Relaxed point defects in Bi3ScO6 (R-3)

Each is one defect in a periodic cell, named by the atoms that it adds and removes. Nearby atoms may have rearranged, and its site needn't be the most stable one. Unless it was free, the lattice is the bulk crystal's, which may come from another functional.

One interstitial Al atom (AlBi18O36Sc6, charge +2, atomic moments summing to 0.7 μB), loosely relaxed in r2SCAN:
61
Lattice="5.1101 -8.8509 0 -5.1101 -8.8509 0 0 0 -10.6445" pbc="T T T"
Sc -0.016 -17.625 -10.555
O -0.321 -10.08 -10.07
O -1.392 -13.006 -9.955
O 1.719 -12.387 -10.034
Bi 0.931 -8.208 -9.292
Bi -2.541 -5.508 -9.269
Bi 1.48 -3.94 -9.252
O -4.04 -7.765 -8.998
O 0.514 -1.432 -9.014
Sc 0.021 -11.79 -8.886
O 3.654 -8.604 -8.937
Bi -2.385 -9.273 -8.603
Bi 3.425 -10.907 -8.549
O 1.522 -6.058 -8.544
Bi -1.117 -14.992 -8.356
O -0.818 -4.393 -8.387
O -0.941 -7.446 -8.339
O 0.687 -13.513 -7.766
O -1.715 -11.445 -7.737
O 1.231 -10.453 -7.741
Al -5.038 -8.812 -7.729
Sc -0.057 -5.936 -7.102
O 4.138 -10.053 -6.652
O -3.464 -9.199 -6.678
O -0.356 -16.245 -6.593
O 0.643 -7.455 -5.757
O -1.724 -5.724 -5.788
O 1.006 -4.599 -5.805
Bi 0.93 -14.068 -5.699
Bi -2.37 -11.46 -5.725
Bi 1.475 -9.912 -5.681
Bi 2.409 -6.323 -4.958
Sc 0 0.001 -5.046
O -1.045 -13.11 -4.911
O 1.662 -12.056 -4.918
O -0.6 -10.27 -4.943
Bi -1.604 -7.78 -4.944
Bi -0.789 -3.569 -4.945
O 3.339 -8.417 -4.14
O -3.82 -7.561 -4.118
O 0.461 -1.77 -4.109
Sc -0.005 -11.837 -3.549
O -1.288 -7.188 -2.903
O 1.794 -6.327 -2.886
O -0.496 -4.122 -2.899
O 0.674 -13.371 -2.285
O -1.682 -11.624 -2.275
O 1.008 -10.435 -2.343
Bi 2.678 -8.407 -2.097
Bi -3.506 -6.966 -2.07
Bi 0.825 -2.29 -2.033
Sc -0.011 -5.889 -1.793
Bi -0.805 -9.508 -1.453
Bi -1.597 -13.677 -1.384
Bi 2.431 -12.254 -1.447
O -0.685 -16.16 -1.229
O 4.092 -10.216 -1.082
O -3.431 -9.033 -1.129
O 0.474 -7.641 -0.692
O -1.796 -5.444 -0.701
O 1.241 -4.533 -0.678

One interstitial Mg atom (Bi18MgO36Sc6, charge +2), loosely relaxed in r2SCAN:
61
Lattice="5.1101 -8.8509 0 -5.1101 -8.8509 0 0 0 -10.6445" pbc="T T T"
Sc -5.103 -8.853 -10.614
O -1.29 -13.083 -10.005
O 1.771 -12.256 -9.995
O -0.475 -10.044 -10.001
Bi 0.909 -8.144 -9.251
Bi -2.402 -5.579 -9.252
Bi 1.483 -3.99 -9.254
O 3.534 -8.718 -9.13
O -4.19 -7.552 -9.144
O 0.684 -1.433 -9.129
Sc -0.001 -11.8 -8.905
Bi -0.907 -15.149 -8.602
Bi 3.354 -10.91 -8.577
Bi -2.442 -9.343 -8.562
O -0.968 -7.251 -8.422
O 1.668 -6.063 -8.424
O -0.686 -4.386 -8.432
O 0.405 -13.536 -7.755
O 1.294 -10.556 -7.753
Mg 0.002 -17.692 -7.718
O -1.72 -11.313 -7.737
Sc 0.006 -5.896 -7.072
O -0.46 -16.032 -6.561
O 3.914 -10.062 -6.542
O -3.451 -9.273 -6.543
O 0.641 -7.443 -5.774
O -1.658 -5.686 -5.773
O 1.03 -4.562 -5.795
Bi 0.796 -14.153 -5.705
Bi -2.426 -11.349 -5.686
Bi 1.616 -9.919 -5.692
Sc 5.099 -8.856 -5.046
O -1.018 -13.148 -4.866
O 1.698 -11.998 -4.864
O -0.649 -10.247 -4.875
Bi -1.57 -7.766 -4.943
Bi 2.39 -6.319 -4.942
Bi -0.841 -3.624 -4.945
O -3.858 -7.496 -4.153
O 3.315 -8.427 -4.136
O 0.492 -1.742 -4.118
Sc 0.013 -11.801 -3.587
O -1.288 -7.209 -2.886
O 1.763 -6.367 -2.886
O -0.481 -4.151 -2.896
O -1.659 -11.579 -2.25
O 0.631 -13.347 -2.234
O 1.032 -10.47 -2.248
Bi 2.649 -8.398 -2.068
Bi -3.503 -6.95 -2.074
Bi 0.822 -2.345 -2.067
Sc -0.005 -5.904 -1.77
Bi -1.556 -13.659 -1.436
Bi 2.392 -12.211 -1.425
Bi -0.837 -9.526 -1.434
O -0.697 -16.144 -1.182
O 4.099 -10.252 -1.152
O -3.414 -9.03 -1.199
O 0.558 -7.639 -0.654
O -1.796 -5.538 -0.654
O 1.212 -4.55 -0.654

One interstitial Mg atom (Bi18MgO36Sc6), loosely relaxed in r2SCAN:
61
Lattice="5.1101 -8.8509 0 -5.1101 -8.8509 0 0 0 -10.6445" pbc="T T T"
Sc 5.084 -8.816 -10.624
O -0.361 -10.103 -10.087
O 1.754 -12.331 -10.036
O -1.322 -12.973 -9.946
O 3.433 -8.774 -9.268
Bi 0.96 -8.224 -9.295
O -3.994 -7.7 -9.258
Bi -2.56 -5.596 -9.256
Bi 1.395 -3.928 -9.21
O 0.532 -1.506 -9.168
Sc 0.055 -11.735 -8.884
Bi -2.475 -9.261 -8.605
O 1.439 -6.166 -8.59
Bi 3.424 -10.886 -8.547
O -0.73 -4.447 -8.421
O -1.075 -7.398 -8.314
Bi -1.301 -14.659 -8.246
Mg -0.087 -17.39 -7.821
O 0.719 -13.475 -7.731
O -1.598 -11.284 -7.696
O 1.271 -10.437 -7.75
Sc -0.063 -5.987 -7.131
O 3.896 -9.899 -6.618
O -3.482 -9.165 -6.645
O -0.406 -15.987 -6.418
O 0.675 -7.482 -5.785
O -1.706 -5.73 -5.774
O 0.981 -4.646 -5.793
Bi 0.896 -14.137 -5.68
Bi -2.338 -11.454 -5.732
Bi 1.605 -9.89 -5.682
Sc -5.087 -8.848 -5.128
Bi -1.564 -7.824 -4.958
Bi 2.424 -6.286 -4.983
Bi -0.817 -3.644 -4.965
O -1.023 -13.125 -4.861
O 1.704 -12.007 -4.862
O -0.655 -10.27 -4.847
O 3.327 -8.485 -4.177
O 0.481 -1.774 -4.172
O -3.792 -7.581 -4.138
Sc 0.028 -11.84 -3.554
O -1.237 -7.232 -2.922
O 1.822 -6.316 -2.883
O -0.506 -4.195 -2.938
O 0.686 -13.41 -2.28
O 1.033 -10.479 -2.288
O -1.642 -11.664 -2.233
Bi 2.694 -8.432 -2.133
Bi -3.501 -6.993 -2.089
Bi 0.849 -2.297 -2.104
Sc 0.01 -5.92 -1.784
Bi -0.798 -9.538 -1.457
O -0.626 -16.203 -1.358
Bi 2.443 -12.287 -1.436
Bi -1.584 -13.69 -1.326
O 4.11 -10.24 -1.26
O -3.45 -9.111 -1.278
O 0.505 -7.683 -0.706
O -1.783 -5.499 -0.683
O 1.248 -4.58 -0.636

One interstitial Mg atom (Bi18MgO36Sc6, charge +1, atomic moments summing to 0.7 μB), loosely relaxed in r2SCAN:
61
Lattice="5.1101 -8.8509 0 -5.1101 -8.8509 0 0 0 -10.6445" pbc="T T T"
Sc -0.009 -17.654 -10.592
O -0.395 -10.086 -10.064
O -1.3 -13.059 -9.975
O 1.766 -12.318 -10.021
Bi 0.905 -8.189 -9.285
Bi -2.501 -5.566 -9.271
O -4.013 -7.686 -9.177
Bi 1.404 -3.934 -9.247
O 0.585 -1.514 -9.167
O 3.52 -8.698 -9.148
Sc 0.024 -11.776 -8.897
Bi 3.395 -10.874 -8.561
Bi -2.457 -9.28 -8.597
O 1.54 -6.114 -8.537
Bi -1.153 -14.879 -8.409
O -1.008 -7.371 -8.367
O -0.717 -4.417 -8.443
Mg -0.005 -17.563 -7.753
O 0.637 -13.519 -7.771
O 1.262 -10.48 -7.756
O -1.688 -11.402 -7.734
Sc -0.033 -5.947 -7.109
O 3.928 -10.01 -6.579
O -3.438 -9.238 -6.603
O -0.38 -16.04 -6.483
O 0.655 -7.456 -5.778
O -1.69 -5.722 -5.802
O 1.017 -4.605 -5.826
Bi 0.855 -14.154 -5.71
Bi -2.375 -11.415 -5.724
Bi 1.596 -9.908 -5.69
Sc -5.105 -8.852 -5.084
Bi -1.564 -7.796 -4.956
Bi 2.405 -6.307 -4.967
Bi -0.824 -3.621 -4.97
O -1.018 -13.133 -4.904
O 1.713 -12.002 -4.872
O -0.633 -10.261 -4.899
O 3.327 -8.443 -4.151
O -3.819 -7.559 -4.139
O 0.46 -1.769 -4.145
Sc 0.02 -11.82 -3.584
O -1.259 -7.222 -2.91
O 1.787 -6.321 -2.896
O -0.522 -4.161 -2.928
O 0.644 -13.371 -2.265
O -1.661 -11.622 -2.272
O 1.023 -10.454 -2.303
Bi 2.679 -8.423 -2.101
Bi -3.512 -6.979 -2.085
Bi 0.828 -2.305 -2.08
Sc -0.007 -5.899 -1.792
Bi -0.811 -9.517 -1.459
Bi -1.578 -13.67 -1.395
Bi 2.42 -12.262 -1.441
O -0.651 -16.17 -1.292
O 4.087 -10.219 -1.198
O -3.447 -9.073 -1.248
O 0.49 -7.651 -0.688
O -1.801 -5.485 -0.688
O 1.212 -4.526 -0.663

One interstitial Co atom (Bi18CoO36Sc6, charge +3), loosely relaxed in r2SCAN:
61
Lattice="5.1101 -8.8509 0 -5.1101 -8.8509 0 0 0 -10.6445" pbc="T T T"
Sc -5.104 -8.857 -10.614
O -1.362 -13.022 -10.023
O 1.734 -12.368 -10.023
O -0.376 -10.02 -10.029
Bi 0.885 -8.205 -9.3
Bi -2.437 -5.523 -9.3
Bi 1.55 -3.982 -9.296
O 3.614 -8.673 -8.996
O -4.189 -7.66 -8.998
O 0.588 -1.401 -8.995
Sc -0.004 -11.803 -8.917
Bi -0.939 -15.196 -8.564
Bi 3.407 -10.926 -8.557
Bi -2.461 -9.294 -8.547
O -0.911 -7.333 -8.408
O 1.7 -5.98 -8.406
O -0.779 -4.405 -8.414
O 0.46 -13.542 -7.766
O -1.759 -11.364 -7.769
O 1.263 -10.504 -7.78
Co 0.002 -0.008 -7.77
Sc 0.001 -5.903 -7.089
O -0.587 -16.212 -6.646
O 4.111 -10.115 -6.638
O -3.522 -9.095 -6.634
O 0.656 -7.466 -5.78
O -1.69 -5.698 -5.791
O 1.028 -4.546 -5.801
Bi 0.901 -14.017 -5.709
Bi -2.376 -11.487 -5.708
Bi 1.463 -9.906 -5.714
Sc 5.105 -8.851 -5.125
O 1.638 -12.055 -4.959
O -0.596 -10.256 -4.96
Bi -1.638 -7.754 -4.962
Bi 2.422 -6.394 -4.959
Bi -0.786 -3.561 -4.968
O -1.045 -13.096 -4.933
O 3.329 -8.415 -4.151
O -3.847 -7.535 -4.153
O 0.48 -1.755 -4.145
Sc 0.002 -11.798 -3.555
O -1.314 -7.198 -2.908
O 1.781 -6.392 -2.905
O -0.452 -4.121 -2.915
O 0.677 -13.349 -2.307
O -1.689 -11.616 -2.314
O 1.015 -10.425 -2.32
Bi 2.666 -8.415 -2.095
Bi -3.513 -6.957 -2.096
Bi 0.834 -2.343 -2.095
Sc -0.002 -5.903 -1.82
Bi -1.589 -13.683 -1.456
Bi -0.84 -9.482 -1.456
Bi 2.424 -12.235 -1.45
O -0.71 -16.153 -1.117
O 4.118 -10.26 -1.105
O -3.399 -9.003 -1.117
O 0.476 -7.655 -0.707
O -1.765 -5.452 -0.706
O 1.273 -4.597 -0.709

One interstitial Co atom (Bi18CoO36Sc6, charge +1), loosely relaxed in r2SCAN:
61
Lattice="5.1101 -8.8509 0 -5.1101 -8.8509 0 0 0 -10.6445" pbc="T T T"
O -1.329 -13.105 -9.974
O 1.582 -12.442 -9.966
O -0.506 -10.034 -9.991
O -4.034 -7.259 -9.418
O 3.544 -8.616 -9.334
Bi 0.841 -8.155 -9.266
Bi 1.676 -3.935 -9.251
O 0.719 -1.422 -9.318
Bi -2.579 -5.606 -9.16
Sc -0.011 -11.822 -8.85
Bi -0.942 -15.4 -8.573
Bi 3.583 -10.764 -8.628
Bi -2.633 -9.293 -8.485
O -0.928 -7.126 -8.528
O 1.649 -5.997 -8.41
O -1.865 -11.368 -7.81
O 1.334 -10.54 -7.811
O 0.34 -13.565 -7.7
O -0.498 -3.882 -7.693
Sc -0.01 -5.835 -7.069
O 4.005 -10.307 -6.563
O -0.512 -16.011 -6.508
O -3.234 -9.267 -6.41
O -1.859 -6.048 -6.094
Co -0.098 -2.999 -6.043
Bi 1.589 -9.923 -5.765
O 0.598 -7.424 -5.777
Bi 0.646 -14.273 -5.712
Bi -2.403 -11.419 -5.676
O 0.965 -4.591 -5.62
Sc -5.09 -8.876 -5.337
O -0.537 -10.326 -4.977
Bi -1.581 -7.898 -4.952
O 1.688 -11.937 -4.911
Bi 2.336 -6.321 -4.902
O -1.048 -13.207 -4.771
Bi -1.553 -4.298 -4.547
O 0.483 -1.907 -4.47
O 3.371 -8.443 -4.211
O -3.852 -7.633 -4.196
Sc 0.059 -11.803 -3.54
O -1.284 -6.886 -3.005
O 1.794 -6.302 -2.837
O -0.489 -4.023 -2.592
O 0.828 -13.326 -2.333
Bi 0.812 -2.322 -2.325
O -1.593 -11.58 -2.238
O 1.05 -10.48 -2.227
Bi -3.476 -6.895 -2.161
Bi 2.753 -8.45 -2.143
Sc 0.002 -5.878 -1.676
Bi -1.61 -13.68 -1.439
O 4.238 -10.103 -1.377
Bi -0.845 -9.523 -1.403
O -0.666 -16.11 -1.289
Bi 2.396 -12.222 -1.284
O -3.279 -8.923 -1.213
O 0.513 -7.633 -0.655
O 1.369 -4.527 -0.7
O -1.822 -5.516 -0.535
Sc -4.996 -8.787 -0.068

One interstitial Co atom (Bi18CoO36Sc6, charge -1, atomic moments summing to 1.9 μB), loosely relaxed in r2SCAN:
61
Lattice="5.1101 -8.8509 0 -5.1101 -8.8509 0 0 0 -10.6445" pbc="T T T"
O -1.255 -13.142 -9.992
O 1.729 -12.23 -9.985
O -0.549 -10.046 -10.032
O 3.474 -8.6 -9.418
O -4.073 -7.333 -9.378
O 0.683 -1.455 -9.413
Bi 0.874 -8.177 -9.279
Bi -2.418 -5.51 -9.212
Bi 1.602 -4.033 -9.196
Sc -0.026 -11.797 -8.876
Bi 3.561 -10.665 -8.659
Bi -0.86 -15.334 -8.578
Bi -2.638 -9.292 -8.564
O -0.971 -7.2 -8.538
O 1.654 -6.142 -8.486
O -0.606 -4.266 -8.288
O -1.83 -11.289 -7.814
O 1.291 -10.502 -7.784
O 0.339 -13.535 -7.744
Sc 0.009 -5.919 -7.095
O 4.08 -10.234 -6.587
O -0.522 -15.973 -6.489
O -3.239 -9.24 -6.465
Co -0.138 -3.068 -6.313
O 1.237 -4.584 -6.063
O -1.766 -6.013 -6.03
O 0.607 -7.488 -5.809
Bi 0.727 -14.277 -5.711
Bi -2.665 -11.4 -5.745
Bi 1.546 -9.92 -5.727
Sc -5.051 -8.848 -5.296
Bi -1.552 -7.963 -4.985
Bi 2.445 -6.333 -4.956
O 1.584 -11.949 -4.896
O -0.513 -10.247 -4.912
O -0.983 -13.402 -4.629
Bi -1.599 -4.274 -4.463
O -3.836 -7.458 -4.29
O 3.427 -8.396 -4.201
O 0.789 -1.58 -4.184
Sc -0.072 -11.81 -3.583
O -1.213 -7.117 -2.945
O 1.804 -6.325 -2.902
O -0.182 -4.069 -2.73
O -1.697 -11.538 -2.287
O 1.032 -10.485 -2.244
Bi -3.368 -6.78 -2.237
Bi 0.912 -2.268 -2.179
O 0.604 -13.233 -2.098
Bi 2.75 -8.415 -2.143
Sc 0.08 -5.874 -1.714
Bi -1.559 -13.702 -1.429
Bi 2.357 -12.155 -1.382
O 4.181 -10.054 -1.368
Bi -0.842 -9.472 -1.444
O -0.712 -16.032 -1.276
O -3.287 -8.798 -1.257
O 0.546 -7.67 -0.68
O -1.784 -5.511 -0.625
O 1.316 -4.668 -0.557
Sc -5.007 -8.708 -0.087

One interstitial Co atom (Bi18CoO36Sc6, charge -3, atomic moments summing to 1.9 μB), loosely relaxed in r2SCAN:
61
Lattice="5.1101 -8.8509 0 -5.1101 -8.8509 0 0 0 -10.6445" pbc="T T T"
Sc -5.021 -8.925 -10.6
O -0.695 -10.146 -10.139
O -1.3 -13.112 -10.022
O 1.647 -12.287 -9.975
O 1.039 -1.909 -9.995
Bi 1.146 -8.652 -9.464
O -3.933 -7.421 -9.462
Bi 1.643 -3.934 -9.261
Bi -2.559 -5.364 -9.197
O 3.921 -8.813 -8.996
Sc -0.096 -11.827 -8.845
Bi -0.877 -15.555 -8.567
Bi -2.433 -9.253 -8.632
O 1.847 -6.754 -8.574
O -0.659 -7.878 -8.489
O -0.504 -4.723 -8.529
O -1.917 -11.34 -7.847
Bi -0.916 -2.122 -7.823
O 0.493 -13.443 -7.735
O 0.849 -10.271 -7.745
Sc 0.213 -6.382 -7.365
O -0.513 -15.851 -6.438
O -3.255 -9.097 -6.44
O -1.679 -5.995 -6.383
Co -0.678 -4.246 -6.356
O 1.244 -4.841 -6.339
O 3.704 -9.796 -6.075
Bi -3.211 -11.413 -5.962
Bi 0.894 -14.061 -5.726
Bi 1.24 -9.784 -5.722
O 0.637 -7.553 -5.724
Sc 0.077 -17.463 -5.222
O 1.33 -11.983 -5.003
Bi -1.654 -7.827 -5.02
Bi 2.55 -6.256 -4.922
O -0.999 -13.444 -4.657
O -0.734 -10.093 -4.657
Bi -1.365 -2.769 -4.414
O -3.77 -7.343 -4.19
O 0.596 -1.568 -4.13
O 3.67 -8.052 -3.939
Sc -0.231 -11.802 -3.625
O -1.377 -6.998 -2.903
O 1.766 -6.231 -2.862
O -0.396 -4.035 -2.753
O -1.82 -11.674 -2.259
O 0.681 -13.263 -2.249
O 0.922 -10.528 -2.196
Bi 2.732 -8.406 -2.084
Bi -3.44 -6.831 -2.074
Bi 0.926 -2.345 -1.966
Sc -0.02 -5.84 -1.762
Bi -0.891 -9.42 -1.523
Bi -1.59 -13.754 -1.428
Bi 2.323 -12.116 -1.377
O 4.081 -10.059 -1.302
O -3.376 -8.902 -1.344
O 4.215 -7.3 -0.936
O 0.35 -7.689 -0.735
O 1.332 -4.592 -0.663
O -1.877 -5.466 -0.632

One interstitial Co atom (Bi18CoO36Sc6, charge -2, atomic moments summing to 2.7 μB), loosely relaxed in r2SCAN:
61
Lattice="5.1101 -8.8509 0 -5.1101 -8.8509 0 0 0 -10.6445" pbc="T T T"
O -0.533 -10.074 -10.056
O -1.264 -13.157 -9.95
O 1.708 -12.28 -9.928
O 3.508 -8.588 -9.388
O -4.083 -7.343 -9.361
O 0.676 -1.454 -9.393
Bi 0.884 -8.182 -9.287
Bi -2.446 -5.462 -9.228
Bi 1.607 -4.081 -9.145
Sc -0.016 -11.806 -8.863
Bi 3.57 -10.656 -8.643
Bi -2.626 -9.281 -8.563
O -0.946 -7.238 -8.612
Bi -0.838 -15.356 -8.533
O 1.617 -6.174 -8.46
O -0.653 -4.256 -8.288
O -1.829 -11.286 -7.802
O 1.256 -10.462 -7.761
O 0.424 -13.567 -7.744
Sc -0.094 -5.944 -7.082
O 4.084 -10.218 -6.576
O -0.487 -15.987 -6.474
O -3.234 -9.248 -6.459
O -2.02 -6.161 -6.319
Co -0.17 -3.083 -6.342
O 1.22 -4.564 -6.182
O 0.52 -7.465 -5.805
Bi 0.861 -14.265 -5.711
Bi -2.678 -11.409 -5.735
Bi 1.461 -9.953 -5.694
Sc -5.046 -8.836 -5.278
O 1.403 -12.033 -5.07
Bi -1.617 -7.93 -5.013
Bi 2.486 -6.294 -4.967
O -0.607 -10.255 -4.91
O -1.068 -13.461 -4.554
Bi -1.543 -4.027 -4.287
O 3.453 -8.344 -4.21
O -3.837 -7.449 -4.244
O 0.875 -1.525 -4.132
Sc -0.116 -11.866 -3.603
O -1.222 -7.14 -2.9
O 1.864 -6.354 -2.893
O 0.101 -4.121 -2.802
O 1.02 -10.472 -2.358
O -1.71 -11.53 -2.276
Bi 2.759 -8.406 -2.163
Bi -3.326 -6.766 -2.196
O 0.61 -13.201 -2.081
Bi 0.992 -2.251 -2.145
Sc 0.106 -5.884 -1.721
Bi -0.819 -9.464 -1.469
Bi -1.554 -13.719 -1.4
Bi 2.38 -12.076 -1.412
O 4.216 -10.03 -1.37
O -0.733 -16.017 -1.242
O -3.258 -8.768 -1.208
O 0.578 -7.69 -0.709
O -1.754 -5.459 -0.67
O 1.332 -4.726 -0.506
Sc -5.013 -8.705 -0.076

One interstitial Co atom (Bi18CoO36Sc6, atomic moments summing to 2.8 μB), loosely relaxed in r2SCAN:
61
Lattice="5.1101 -8.8509 0 -5.1101 -8.8509 0 0 0 -10.6445" pbc="T T T"
O -1.219 -13.16 -9.992
O -0.493 -10.077 -10.019
O 1.8 -12.225 -9.936
O 3.448 -8.687 -9.368
O 0.688 -1.537 -9.39
O -4.094 -7.495 -9.302
Bi 0.865 -8.205 -9.212
Bi -2.419 -5.553 -9.222
Bi 1.59 -4.024 -9.179
Sc 0.006 -11.809 -8.884
Bi -0.9 -15.39 -8.609
Bi 3.578 -10.757 -8.581
Bi -2.691 -9.259 -8.539
O -0.984 -7.226 -8.471
O -0.635 -4.376 -8.538
O 1.676 -6.143 -8.417
O 0.352 -13.581 -7.768
O -1.716 -11.32 -7.758
O 1.322 -10.558 -7.746
Sc -0.005 -5.825 -7.109
O -0.598 -15.947 -6.481
O 4.005 -10.274 -6.478
O -3.317 -9.254 -6.478
O 1.11 -4.306 -6.181
O -1.812 -5.961 -6.06
Bi 0.662 -14.24 -5.765
O 0.616 -7.358 -5.765
Bi -2.328 -11.432 -5.726
Bi 1.601 -9.941 -5.721
Co -0.116 -2.901 -5.653
Sc -5.066 -8.807 -5.327
Bi -1.584 -7.917 -5.015
O 1.618 -11.934 -4.864
O -0.515 -10.255 -4.914
Bi 2.389 -6.374 -4.911
O -1.02 -13.159 -4.806
O -3.807 -7.532 -4.287
Bi -1.725 -4.397 -4.339
O 3.377 -8.294 -4.201
O 0.537 -1.678 -4.235
Sc -0.004 -11.778 -3.497
O -1.245 -7.094 -2.976
O 1.745 -6.358 -2.866
O -0.328 -4.085 -2.595
O -1.66 -11.521 -2.255
O 1.043 -10.455 -2.219
Bi -3.403 -6.843 -2.21
Bi 0.842 -2.291 -2.198
O 0.614 -13.247 -2.113
Bi 2.7 -8.403 -2.095
Sc 0.058 -5.904 -1.653
Bi -1.563 -13.694 -1.398
Bi -0.856 -9.497 -1.399
Bi 2.392 -12.17 -1.327
O 4.152 -10.118 -1.349
O -3.341 -8.859 -1.263
O -0.752 -16.055 -1.183
O -1.848 -5.579 -0.652
O 0.577 -7.672 -0.621
O 1.333 -4.661 -0.548
Sc -5.048 -8.788 -0.052

One interstitial Co atom (Bi18CoO36Sc6, charge +2, atomic moments summing to 2.9 μB), loosely relaxed in r2SCAN:
61
Lattice="5.1101 -8.8509 0 -5.1101 -8.8509 0 0 0 -10.6445" pbc="T T T"
Sc 5.098 -8.861 -10.625
O -1.304 -13.079 -10.013
O 1.756 -12.288 -10.015
O -0.421 -10.036 -10.025
Bi 0.885 -8.179 -9.271
Bi -2.396 -5.546 -9.272
Bi 1.508 -4.005 -9.277
O 3.473 -8.714 -9.192
O -4.18 -7.558 -9.166
O 0.615 -1.416 -9.084
Sc -0.009 -11.795 -8.922
Bi -0.908 -15.166 -8.578
Bi 3.366 -10.904 -8.57
Bi -2.485 -9.302 -8.55
O -0.981 -7.273 -8.418
O 1.681 -6.035 -8.426
O -0.688 -4.397 -8.441
O 0.438 -13.526 -7.752
O -1.745 -11.342 -7.764
O 1.257 -10.508 -7.765
Co 5.06 -8.835 -7.731
Sc 0.006 -5.91 -7.082
O -0.498 -16.063 -6.568
O 3.941 -10.091 -6.562
O -3.416 -9.201 -6.549
O 0.674 -7.467 -5.81
O -1.668 -5.701 -5.791
O 1.023 -4.558 -5.808
Bi 0.853 -14.062 -5.696
Bi -2.391 -11.412 -5.705
Bi 1.532 -9.917 -5.698
Sc -5.103 -8.853 -5.126
Bi 2.416 -6.355 -4.96
Bi -0.808 -3.601 -4.96
O -1.032 -13.125 -4.902
O 1.655 -12.039 -4.922
O -0.624 -10.257 -4.918
Bi -1.606 -7.764 -4.949
O 3.339 -8.402 -4.161
O 0.484 -1.762 -4.154
O -3.824 -7.546 -4.149
Sc 0.003 -11.806 -3.562
O -1.291 -7.217 -2.889
O 1.775 -6.38 -2.905
O -0.47 -4.149 -2.912
O 0.65 -13.356 -2.274
O -1.665 -11.601 -2.276
O 1.027 -10.46 -2.293
Bi 2.666 -8.41 -2.101
Bi -3.507 -6.97 -2.083
Bi 0.839 -2.342 -2.095
Sc 0.002 -5.91 -1.799
Bi -1.574 -13.676 -1.441
Bi 2.411 -12.235 -1.437
Bi -0.821 -9.501 -1.444
O -0.692 -16.157 -1.205
O 4.112 -10.268 -1.174
O -3.418 -9.041 -1.189
O 0.531 -7.66 -0.684
O -1.773 -5.496 -0.675
O 1.25 -4.582 -0.685

One interstitial Co atom (Bi18CoO36Sc6, charge +4, atomic moments summing to 1 μB), loosely relaxed in r2SCAN:
61
Lattice="5.1101 -8.8509 0 -5.1101 -8.8509 0 0 0 -10.6445" pbc="T T T"
Sc -5.099 -8.85 -10.623
O -1.367 -13.041 -10.014
O 1.754 -12.363 -10.012
O -0.378 -10.005 -10.017
Bi 0.886 -8.185 -9.322
Bi -2.431 -5.526 -9.325
Bi 1.538 -3.99 -9.322
O -4.205 -7.652 -8.975
Sc -0.003 -11.798 -8.926
O 3.653 -8.679 -8.927
O 0.579 -1.362 -8.94
Bi -0.947 -15.145 -8.603
Bi 3.394 -10.969 -8.579
Bi -2.418 -9.288 -8.58
O -0.91 -7.34 -8.421
O 1.682 -5.967 -8.424
O -0.8 -4.395 -8.412
Co 0.003 -17.69 -7.761
O 0.427 -13.552 -7.772
O -1.744 -11.337 -7.775
O 1.292 -10.545 -7.777
Sc -0.005 -5.901 -7.078
O -0.542 -16.242 -6.684
O 4.122 -10.081 -6.664
O -3.572 -9.106 -6.674
O 0.649 -7.466 -5.786
O -1.693 -5.698 -5.787
O 1.027 -4.556 -5.799
Bi 0.904 -14.015 -5.704
Bi -2.365 -11.495 -5.707
Bi 1.462 -9.912 -5.711
Sc 5.099 -8.864 -5.089
O 1.644 -12.058 -4.958
O -0.601 -10.255 -4.96
Bi -1.631 -7.755 -4.96
Bi 2.409 -6.391 -4.956
Bi -0.784 -3.568 -4.963
O -1.044 -13.105 -4.935
O -3.848 -7.537 -4.158
O 3.322 -8.419 -4.149
O 0.481 -1.762 -4.138
Sc 0.001 -11.798 -3.551
O -1.312 -7.215 -2.913
O 1.785 -6.388 -2.91
O -0.465 -4.117 -2.913
O 0.673 -13.352 -2.305
O -1.689 -11.611 -2.31
O 1.022 -10.427 -2.323
Bi 2.644 -8.423 -2.087
Bi -3.507 -6.937 -2.094
Bi 0.845 -2.362 -2.083
Sc -0.004 -5.904 -1.827
Bi -1.59 -13.685 -1.461
Bi 2.425 -12.232 -1.451
Bi -0.836 -9.485 -1.458
O -0.724 -16.146 -1.085
O 4.121 -10.268 -1.071
O -3.387 -8.994 -1.086
O 0.489 -7.654 -0.714
O -1.777 -5.469 -0.72
O 1.265 -4.586 -0.722
